Relaxed crystal structures

La2FeIr3 (R-3m), relaxed in r2SCAN:
{"group": "R-3m", "cell": {"a": 5.639, "c": 12.304}, "sites": [["La", "6c", 0, 0, 0.3729], ["Fe", "3a", 0, 0, 0], ["Ir", "9d", 0.5, 0, 0.5]]}

La4FeIr5 (C2/m), relaxed in r2SCAN:
{"group": "C2/m", "cell": {"a": 10.039, "b": 5.757, "c": 7.536, "beta": 87.09}, "sites": [["La", "4i", 0.1594, 0, 0.409], ["La", "4i", 0.3427, 0, 0.8952], ["Fe", "2a", 0, 0, 0], ["Ir", "2d", 0, 0.5, 0.5], ["Ir", "8j", 0.4024, 0.2511, 0.2443]]}

La4FeIr5 (C2/m), relaxed in PBEsol:
{"group": "C2/m", "cell": {"a": 9.988, "b": 5.597, "c": 7.507, "beta": 86.91}, "sites": [["La", "4i", 0.1561, 0, 0.4079], ["La", "4i", 0.3436, 0, 0.8948], ["Fe", "2a", 0, 0, 0], ["Ir", "2d", 0, 0.5, 0.5], ["Ir", "8j", 0.4008, 0.2492, 0.2409]]}

La4FeIr5 (C2), relaxed in r2SCAN:
{"group": "C2", "cell": {"a": 9.825, "b": 5.605, "c": 8.15, "beta": 103.66}, "sites": [["La", "4c", 0.3514, 0.12, 0.1045], ["La", "4c", 0.6509, 0.8679, 0.4114], ["Fe", "2a", 0, 0.1043, 0], ["Ir", "2b", 0, 0.8438, 0.5], ["Ir", "4c", 0.1258, 0.1166, 0.7658], ["Ir", "4c", 0.8704, 0.8682, 0.7505]]}

La2FeIr2 (C2/c), relaxed in r2SCAN:
{"group": "C2/c", "cell": {"a": 10.18, "b": 5.601, "c": 7.894, "beta": 103.67}, "sites": [["La", "8f", 0.1479, 0.1274, 0.1511], ["Fe", "4e", 0, 0.6165, 0.25], ["Ir", "8f", 0.1283, 0.3694, 0.5098]]}

La2FeIr2 (Cmce), relaxed in r2SCAN:
{"group": "Cmce", "cell": {"a": 5.935, "b": 9.799, "c": 7.484}, "sites": [["La", "8f", 0, 0.1632, 0.4041], ["Fe", "4a", 0, 0, 0], ["Ir", "8e", 0.25, 0.415, 0.25]]}

Sr2Th2FeIr5 (C2/m), relaxed in r2SCAN:
{"group": "C2/m", "cell": {"a": 10.047, "b": 5.75, "c": 7.639, "beta": 83.38}, "sites": [["Th", "4i", 0.1692, 0, 0.4022], ["Sr", "4i", 0.3437, 0, 0.9058], ["Fe", "2a", 0, 0, 0], ["Ir", "2d", 0, 0.5, 0.5], ["Ir", "8j", 0.4018, 0.261, 0.2676]]}

FeIr4B2 (P-3m1), relaxed in r2SCAN:
{"group": "P-3m1", "cell": {"a": 2.765, "c": 12.683}, "sites": [["Fe", "1a", 0, 0, 0], ["Ir", "2d", "1/3", "2/3", 0.1715], ["Ir", "2d", "1/3", "2/3", 0.4045], ["B", "2d", "2/3", "1/3", 0.29]]}

La4FeIr5 (Pbam), relaxed in r2SCAN:
{"group": "Pbam", "cell": {"a": 9.915, "b": 7.607, "c": 5.759}, "sites": [["La", "4g", 0.1557, 0.4113, 0], ["La", "4h", 0.6627, 0.3935, 0.5], ["Fe", "2a", 0, 0, 0], ["Ir", "2d", 0, 0.5, 0.5], ["Ir", "8i", 0.4047, 0.2625, 0.2488]]}

La4FeIr5 (C2/m), relaxed in r2SCAN:
{"group": "C2/m", "cell": {"a": 9.811, "b": 5.687, "c": 8.701, "beta": 116.46}, "sites": [["La", "4i", 0.7029, 0, 0.107], ["La", "4i", 0.6937, 0, 0.5912], ["Fe", "2a", 0, 0, 0], ["Ir", "2c", 0, 0, 0.5], ["Ir", "8j", 0.003, 0.2494, 0.2419]]}

La4FeIr5 (Pmna), relaxed in r2SCAN:
{"group": "Pmna", "cell": {"a": 5.726, "b": 10.074, "c": 7.554}, "sites": [["La", "4h", 0, 0.1597, 0.4068], ["La", "4h", 0, 0.3451, 0.8992], ["Fe", "2a", 0, 0, 0], ["Ir", "2c", 0.5, 0.5, 0], ["Ir", "4g", 0.25, 0.3931, 0.25], ["Ir", "4g", 0.25, 0.9104, 0.25]]}
